Relaxed structures: amorphous W50B37Si8Ta5

A learned potential made each cell by melting and quenching, and DFT then relaxed it at 0 K.

A cell of the glass, with its volume free (37 B, 8 Si, 5 Ta and 50 W atoms), relaxed in r2SCAN:
100
Lattice="10.7157 0 0 0 10.7157 0 0 0 10.7157" pbc="T T T"
B 8.856 10.233 0.208
B 10.638 3.552 0.409
W 2.866 0.093 0.528
W 9.094 8.013 0.559
B 7.131 9.428 0.568
W 1.292 8.277 0.734
B 3.275 7.006 0.834
B 3.539 3.844 0.956
W 7.072 1.087 1.136
W 5.81 3.473 1.125
W 9.743 1.51 1.175
B 10.354 9.894 1.162
W 1.737 2.498 1.335
W 7.796 5.629 1.371
B 4.014 1.958 1.568
B 4.939 0.299 1.662
Ta 1.868 5.318 1.748
B 7.966 3.222 1.819
W 4.298 8.813 1.789
W 4.884 5.836 1.908
B 1.337 0.473 2.132
B 10.12 6.396 2.087
W 6.667 7.87 2.304
B 2.171 9.543 2.435
W 8.48 9.955 2.477
B 5.451 1.782 2.734
Ta 9.939 4.01 2.689
B 8.833 7.577 2.685
B 10.562 0.007 2.824
W 0.091 8.496 3.048
W 3.812 3.456 3.257
W 2.536 7.367 3.276
W 3.383 0.45 3.368
B 9.413 1.121 3.447
B 1.5 3.767 3.354
W 6.05 10.396 3.623
W 6.76 4.021 3.666
B 4.818 7.087 3.718
Si 8.209 5.993 3.765
W 0.852 1.705 3.907
B 4.932 5.351 4.049
B 2.358 5.134 4.138
W 0.169 6.248 4.311
B 5.905 8.253 4.263
B 1.866 9.479 4.259
B 8.084 0.507 4.36
W 8.212 8.332 4.747
W 6.362 1.93 5.13
W 10.266 10.224 5.088
W 9.039 2.383 5.174
Si 2.961 2.163 5.294
W 3.878 8.577 5.252
W 0.714 3.897 5.537
Si 4.759 0.161 5.746
Ta 6.213 6.427 5.67
B 6.175 9.087 5.677
W 8.867 5.072 5.851
B 6.777 4.019 6.017
Ta 4.322 4.219 5.976
W 2.383 6.379 5.976
W 2.24 10.659 6.144
W 7.685 10.654 6.542
B 0.269 5.937 6.562
B 7.315 8.405 6.88
W 9.468 7.618 6.978
B 10.331 2.791 7.106
B 2.701 8.447 7.235
Si 9.955 0.725 7.276
Si 0.638 9.204 7.333
W 7.978 2.754 7.545
B 1.317 4.794 7.541
W 5.226 1.721 7.631
W 2.315 2.619 7.627
W 4.352 6.789 7.743
W 5.29 9.273 7.753
B 2.974 4.976 7.913
B 6.565 7.256 7.984
W 6.435 4.912 8.106
W 9.884 4.875 8.237
B 4.302 3.822 8.271
W 1.249 6.977 8.427
Si 3.189 0.186 8.641
W 7.968 8.877 8.988
W 10.462 2.232 9.221
B 9.802 7.375 9.158
W 8.174 0.762 9.263
Si 8.076 6.194 9.558
B 1.835 1.596 9.725
Si 6.367 2.383 9.656
W 1.66 4.152 9.749
W 3.374 8.398 9.709
Ta 0.418 10.316 9.745
W 3.882 2.387 9.995
W 4.083 5.346 10.028
W 5.43 10.514 10.13
W 5.973 7.569 10.3
W 8.405 3.664 10.388
B 6.33 5.185 10.431
B 2.027 6.423 10.423
W 10.447 5.78 10.711

A cell of the glass, with its volume free (37 B, 8 Si, 5 Ta and 50 W atoms), relaxed in r2SCAN:
100
Lattice="10.7272 0 0 0 10.7272 0 0 0 10.7272" pbc="T T T"
W 0.904 10.596 0.1
W 0.275 7.833 0.179
B 7.869 5.596 0.393
B 9.625 6.152 0.399
W 4.878 2.694 0.461
Si 5.401 7.949 0.588
B 9.416 9.482 0.557
W 5.623 5.43 0.658
B 2.022 6.51 0.943
B 6.704 1.222 1.085
B 2.83 3.273 1.062
B 5.175 0.439 1.234
W 9.241 1.014 1.283
W 9.503 4.157 1.25
W 0.812 2.634 1.448
B 2.214 4.847 1.596
W 8.125 7.595 1.687
B 3.969 4.355 1.815
W 2.977 0.968 1.942
W 7.327 3.105 1.994
W 2.385 8.739 1.997
B 0.746 0.449 2.09
B 7.358 5.429 2.103
B 8.271 9.846 2.072
W 0.366 6.229 2.452
W 3.643 6.447 2.493
W 5.08 9.399 2.555
W 10.388 9.283 2.745
B 9.363 2.811 3.141
Si 6.068 6.981 3.118
W 5.398 1.66 3.164
B 0.115 3.88 3.319
B 1.688 10.432 3.379
W 2.551 3.647 3.511
B 9.317 7.348 3.492
W 8.442 0.823 3.736
Ta 5.664 4.442 3.673
W 8.821 5.043 3.841
B 3.327 9.963 3.767
W 0.4 1.479 3.931
B 7.717 3.018 4.13
B 6.526 0.101 4.214
Si 2.112 6.848 4.338
Ta 7.511 8.808 4.279
W 2.925 1.259 4.767
B 8.475 6.902 5.002
B 4.38 2.968 5.129
W 4.459 7.719 5.099
W 10.598 7.334 5.244
B 7.344 4.144 5.447
W 0.814 4.747 5.384
W 4.935 10.256 5.418
W 3.798 5.209 5.542
Ta 1.543 9.607 5.483
B 10.056 0.489 5.597
W 6.503 2.047 5.72
W 6.551 6.259 5.814
W 9.213 2.66 5.902
B 2.713 3.342 5.868
B 9.985 9.565 6.157
B 4.498 1.456 6.289
W 8.028 10.63 6.377
W 1.07 2.057 6.586
W 9.033 5.331 6.575
B 6.336 8.909 6.734
W 2.289 7.097 6.856
W 8.51 7.969 6.995
B 0.155 8.494 7.117
Si 4.073 8.881 7.448
W 3.016 0.463 7.641
B 7.885 1.779 7.617
W 4.375 3.08 7.703
W 7.056 3.822 7.7
Si 10.608 3.805 7.84
W 2.189 4.616 7.82
W 4.937 5.658 8.003
Ta 5.845 0.387 8.051
B 7.387 6.149 8.059
W 0.139 6.632 8.293
B 7.525 9.489 8.39
Si 0.58 0.702 8.514
W 1.755 9.088 8.533
B 8.178 0.412 8.676
W 5.94 7.945 8.796
W 9.763 9.54 8.855
B 4.299 1.428 9.308
W 9.006 4.844 9.343
B 5.746 3.972 9.528
B 6.845 5.38 9.545
W 8.404 7.509 9.721
W 2.287 2.241 9.762
W 3.127 6.991 9.801
W 7.593 2.196 9.919
Si 3.62 4.492 9.909
Si 10.182 2.58 10.034
B 5.715 0.895 10.279
Ta 4.013 10.023 10.319
W 0.976 4.958 10.366
B 2.187 8.836 10.609
W 7.232 10.025 10.629

A cell of the glass, with its volume free (37 B, 8 Si, 5 Ta and 50 W atoms), relaxed in r2SCAN:
100
Lattice="10.7274 0 0 0 10.7274 0 0 0 10.7274" pbc="T T T"
B 8.002 5.171 0.468
Si 6.408 7.963 0.512
Si 1.628 9.93 0.472
W 4.818 2.376 0.739
W 5.752 5.398 0.684
B 3.609 9.102 0.752
Ta 0.742 3.53 0.906
Ta 8.48 9.336 0.974
W 9.986 6.102 1.09
W 5.364 10.333 1.07
B 8.953 2.338 1.156
B 7.052 2.76 1.225
W 2.067 7.566 1.276
B 9.254 0.644 1.377
W 2.299 1.356 1.63
B 4.206 4.248 1.712
B 1.614 5.446 1.808
B 3.538 5.848 1.883
W 7.617 6.773 2.193
W 0.11 10.022 2.441
W 4.682 7.782 2.51
B 9.817 7.998 2.526
W 8.369 3.975 2.622
B 6.672 9.132 2.591
B 4.339 0.939 2.664
B 6.181 2.996 2.715
Ta 7.543 0.975 2.849
B 0.538 6.74 2.781
W 2.943 9.801 2.814
W 10.402 1.87 2.852
B 1.625 2.807 3.178
W 0.328 4.545 3.407
W 5.294 5.284 3.353
W 3.829 3.062 3.522
B 5.52 1.717 3.813
W 2.479 6.17 3.867
W 9.348 6.337 4.025
W 8.506 9.246 4.017
B 7.291 5.492 4.169
W 5.431 10.267 4.192
B 8.866 2.428 4.47
B 1.436 9.977 4.473
W 0.507 8.139 4.603
W 2.18 1.186 4.713
B 1.945 3.759 4.692
Ta 6.469 7.645 4.668
W 6.806 3.347 4.89
B 9.236 4.187 4.881
B 4.407 6.646 4.936
W 10.087 0.446 5.059
W 3.505 8.801 5.3
Si 7.602 0.792 5.547
B 5.84 5.571 5.531
B 9.163 7.737 5.607
W 3.695 4.67 5.843
W 4.673 2.015 5.895
W 0.55 4.89 6.111
Si 0.567 2.349 6.347
W 8.057 5.7 6.256
Si 2.101 7.027 6.297
B 5.605 9.043 6.26
B 9.741 9.232 6.289
W 1.176 10.014 6.785
W 8.94 3.1 6.926
B 6.539 10.214 7.029
W 7.717 8.362 7.067
Si 2.592 1.561 7.177
W 4.876 7.035 7.169
W 6.002 4.246 7.362
W 4.38 10.503 7.449
W 10.538 7.314 7.472
W 6.686 1.452 7.83
B 9.8 5.104 7.936
W 2.622 5.6 8.18
B 8.701 6.477 8.241
B 8.088 4.799 8.336
W 9.434 10.253 8.336
B 10.291 1.981 8.358
W 2.516 8.586 8.415
W 4.196 2.823 8.719
W 1.34 3.189 8.712
B 8.708 1.717 8.793
W 6.696 6.477 8.949
B 0.825 10.103 9.095
B 4.776 5.158 9.173
W 6.421 9.465 9.246
Si 8.61 8.06 9.445
W 2.651 0.669 9.543
B 5.206 0.771 9.607
Si 0.404 5.584 9.571
W 6.779 3.648 9.778
B 4.224 9.765 9.77
W 9.412 3.705 9.922
B 1.996 6.909 9.851
Ta 4.254 7.367 10.095
W 0.133 8.195 10.221
W 10.536 1.066 10.401
W 7.531 1.088 10.54
B 2.685 2.665 10.521
W 2.969 4.831 10.686

A cell of the glass, with its volume free (37 B, 8 Si, 5 Ta and 50 W atoms), relaxed in r2SCAN:
100
Lattice="10.7053 0 0 0 10.7053 0 0 0 10.7053" pbc="T T T"
W 1.47 9.603 0.002
Si 9.187 2.381 0.096
W 4.778 4.716 0.126
W 7.267 0.325 0.208
B 6.517 8.662 0.207
Si 5.545 2.243 0.284
B 8.702 6.677 0.305
B 0.189 3.904 0.385
Ta 0.157 7.309 0.96
W 6.585 6.283 1.117
W 2.964 2.542 1.157
B 6.743 4.047 1.155
W 9.014 4.716 1.307
W 9.809 10.481 1.548
B 1.359 0.568 1.619
B 6.168 9.716 1.556
B 3.035 10.562 1.674
B 3.262 4.738 1.791
W 8.027 8.431 1.902
B 4.435 6.057 2.047
W 5.025 0.779 2.24
W 0.053 2.337 2.209
Ta 7.778 2.292 2.233
W 1.124 4.768 2.199
Si 2.442 7.061 2.265
W 4.591 8.403 2.381
W 5.157 3.715 2.734
B 7.262 4.584 2.78
B 10.06 8.617 2.922
W 1.514 9.296 2.871
B 2.821 3.581 3.173
Si 8.602 6.085 3.307
W 7.329 10.575 3.38
B 9.331 1.01 3.514
B 3.655 10.111 3.51
B 0.325 0.444 3.567
W 2.403 1.376 3.598
W 0.367 6.736 3.723
W 6.061 6.518 3.763
B 6.197 2.003 3.915
W 9.468 3.825 4.074
W 3.291 5.612 4.097
B 7.076 3.561 4.16
B 6.398 8.656 4.309
W 8.496 8.099 4.581
B 2.013 7.941 4.849
W 1.331 3.615 4.88
B 2.486 9.911 4.86
W 4.763 0.84 5.05
W 4.307 8.532 5.113
B 8.76 10.457 5.118
B 9.674 5.954 5.25
W 0.081 9.349 5.195
W 7.989 1.893 5.476
Ta 5.411 3.514 5.722
W 7.608 5.301 5.695
B 10.327 2.307 5.934
Si 4.964 6.119 5.934
W 1.335 0.847 5.992
Si 6.75 10.28 5.998
B 3.078 7.003 6.084
B 9.824 0.64 6.227
W 0.974 6.437 6.235
Si 3.239 2.4 6.343
B 8.864 9.182 6.48
W 6.661 7.86 6.577
W 9.828 4.275 6.843
W 2.15 8.969 6.945
W 3.014 4.844 7.029
Si 4.437 10.125 7.158
B 7.647 3.556 7.321
W 9.366 7.145 7.293
W 1.17 2.815 7.821
Ta 6.521 1.529 7.921
B 0.927 5.09 8.037
Ta 5.87 5.081 8.018
B 8.149 5.216 8.029
B 8.277 8.975 8.044
W 4.331 7.553 8.115
W 10.469 10.073 8.092
W 9.262 1.925 8.218
W 2.574 0.389 8.63
W 4.207 2.991 8.82
W 6.294 9.571 8.778
B 8.246 10.634 8.785
W 1.024 7.316 8.913
B 4.711 0.558 8.995
B 3.797 5.493 9.013
B 2.731 8.78 9.122
W 7.332 6.962 9.239
W 9.858 5.435 9.473
B 2.41 2.383 9.668
W 7.361 3.649 9.735
W 1.951 4.538 9.942
B 9.481 0.248 10.017
W 9.239 8.681 10.014
B 5.366 7.634 10.135
W 0.64 1.477 10.309
W 3.193 7.043 10.613
W 4.292 9.64 10.616

A cell of the glass, with its volume free (37 B, 8 Si, 5 Ta and 50 W atoms), relaxed in r2SCAN:
100
Lattice="10.7068 0 0 0 10.7068 0 0 0 10.7068" pbc="T T T"
W 5.418 2.377 0.549
B 9.584 7.35 0.557
W 5.783 5.247 0.677
W 2.731 9.116 0.759
Ta 8.266 3.033 0.861
B 3.906 6.091 1.021
Si 3.523 0.673 1.105
Ta 0.638 2.798 1.064
Si 3.361 4.152 1.111
W 1.875 6.644 1.324
W 8.625 9.844 1.469
W 10.277 5.325 1.677
B 6.618 8.9 1.766
B 9.749 1.321 2.012
W 7.755 6.843 2.093
W 4.682 7.853 2.123
W 0.889 10.541 2.111
B 6.736 2.064 2.323
W 5.7 0.084 2.401
B 8.445 4.732 2.434
B 1.651 4.467 2.458
B 8.122 1.134 2.564
W 10.478 8.045 2.577
B 2.145 8.397 2.792
W 2.871 2.294 2.884
W 6.55 4.092 3.081
B 0.469 1.723 3.163
B 5.306 2.181 3.23
W 3.735 5.245 3.238
B 8.446 8.663 3.359
W 3.402 10.188 3.489
W 9.473 3.052 3.564
B 1.07 3.227 3.844
Si 5.9 6.448 3.802
W 9.452 10.678 3.974
B 4.401 3.372 4.066
B 7.633 7.438 4.224
W 1.01 5.401 4.332
W 8.978 5.684 4.452
W 7.176 1.506 4.552
W 3.569 7.581 4.631
Ta 6.228 9.28 4.604
W 1.192 8.863 4.799
W 1.456 0.891 5.046
B 7.772 3.708 5.038
W 4.576 1.538 5.364
W 9.225 8.365 5.4
W 2.629 3.441 5.727
Ta 5.588 4.464 5.739
B 3.028 5.695 5.733
B 0.025 6.777 5.795
Si 9.677 1.578 5.91
B 1.776 7.036 5.915
B 10.522 10.104 6.083
W 6.852 6.912 6.207
W 3.809 9.915 6.154
B 6.114 0.204 6.326
W 10.059 3.915 6.346
B 4.984 8.042 6.254
B 7.849 4.85 6.413
B 4.676 6.344 6.424
W 8.256 10.466 6.74
B 0.769 2.206 6.836
B 1.672 10.01 6.776
Ta 7.396 2.548 7.072
B 3.67 5.024 7.321
W 1.283 5.39 7.362
B 8.105 8.377 7.351
W 9.205 6.397 7.511
B 5.076 0.872 7.569
W 3.244 7.479 7.607
W 0.607 8.172 7.633
W 2.707 1.326 7.658
B 8.428 4.346 7.993
W 5.929 9.104 7.952
W 0.174 0.203 8.113
W 4.766 3.119 8.092
B 2.589 3.655 8.119
B 8.815 0.796 8.525
B 7.367 7.286 8.489
B 10.032 4.604 8.627
W 5.543 5.939 8.624
W 3.071 9.744 8.908
W 0.596 2.865 8.973
B 4.519 0.991 9.272
W 6.839 1.089 9.309
W 8.552 9.2 9.336
Si 6.832 3.756 9.441
W 3.069 5.372 9.602
B 2.145 7.666 9.698
W 0.326 6.263 9.785
W 8.338 5.696 10.024
Si 4.332 7.647 10.033
W 2.975 2.538 10.151
Si 1.484 0.571 10.318
B 10.059 4.212 10.384
W 0.284 8.943 10.404
W 9.718 0.905 10.493
Si 6.77 7.725 10.549
W 5.496 9.903 10.561

A cell of the glass, with its volume free (37 B, 8 Si, 5 Ta and 50 W atoms), relaxed in r2SCAN:
100
Lattice="10.6809 0 0 0 10.6809 0 0 0 10.6809" pbc="T T T"
Si 5.785 7.513 0.293
W 6.472 2.226 0.579
W 9.269 2.294 0.639
W 2.568 0.097 0.835
W 8.506 8.877 0.775
W 3.581 3.44 1.034
W 5.774 10.032 0.972
B 7.802 0.372 1.131
B 1.275 3.822 1.116
B 8.487 4.503 1.059
W 6.024 5.159 1.095
W 1.3 6.374 1.31
W 3.428 8.122 1.38
B 4.618 1.275 1.487
Si 1.003 1.738 1.748
B 10.429 8.031 1.651
B 3.565 5.73 1.832
B 1.316 8.747 1.908
W 8.818 6.441 2.078
W 10.336 10.327 2.082
B 8.116 1.528 2.344
B 5.355 2.652 2.439
B 3.927 10.28 2.45
B 4.827 6.571 2.607
B 9.838 1.869 2.687
B 1.975 3.328 2.711
B 7.389 8.205 2.669
W 7.401 3.688 2.837
Ta 10.401 4.078 2.785
B 2.359 5.103 2.982
B 5.307 0.354 3.167
W 3.36 1.674 3.304
W 5.057 8.62 3.448
W 7.448 10.348 3.38
W 4.701 4.375 3.652
W 6.624 6.429 3.844
Ta 2.013 9.553 3.855
W 0.765 6.383 4.125
W 0.616 1.492 4.333
W 9.125 8.314 4.342
B 9.596 10.55 4.374
W 8.529 1.993 4.462
Si 8.972 5.644 4.458
W 3.501 6.565 4.62
W 2.149 3.898 4.869
B 6.881 8.538 4.855
B 0.574 8.233 5.038
W 5.823 1.883 5.053
B 3.944 2.83 5.214
B 3.702 8.998 5.198
Si 5.413 10.201 5.229
W 7.143 4.232 5.605
W 10.224 3.982 5.71
W 2.86 0.705 5.781
B 5.317 5.6 5.846
B 1.654 5.731 6.089
B 1.277 2.481 6.32
W 0.066 9.829 6.329
Si 9.997 1.446 6.433
Ta 7.772 10.278 6.39
Ta 7.658 6.909 6.512
W 5.228 7.908 6.516
B 9.113 8.499 6.544
B 5.152 3.916 6.559
Ta 2.274 7.992 6.637
B 8.46 2.797 6.681
W 10.448 6.828 6.746
B 3.709 9.622 6.961
W 3.501 5.428 7.285
W 3.46 2.62 7.394
W 5.237 0.285 7.604
W 8.837 4.789 7.829
B 1.156 1.975 7.909
W 6.609 2.599 7.93
W 1.083 4.305 7.913
B 9.451 0.217 7.987
W 6.13 5.574 8.212
B 0.871 8.765 8.216
W 2.164 10.64 8.418
B 4.531 7.127 8.486
W 9.632 2.441 8.655
W 9.34 8.696 8.703
B 9.953 6.371 8.889
W 6.597 8.511 8.85
W 1.478 6.726 9.152
B 3.123 3.833 9.317
W 7.726 0.34 9.397
W 3.883 8.965 9.473
Si 5.181 3.791 9.642
B 5.592 10.363 9.584
W 4.249 1.42 9.868
Si 7.733 3.871 9.861
W 1.491 2.378 9.981
Si 10.28 0.295 10.115
W 7.994 6.417 10.065
W 3.774 5.911 10.151
B 1.891 4.642 10.33
W 0.88 8.958 10.428
W 10.303 4.789 10.455
B 10.113 7.183 10.59
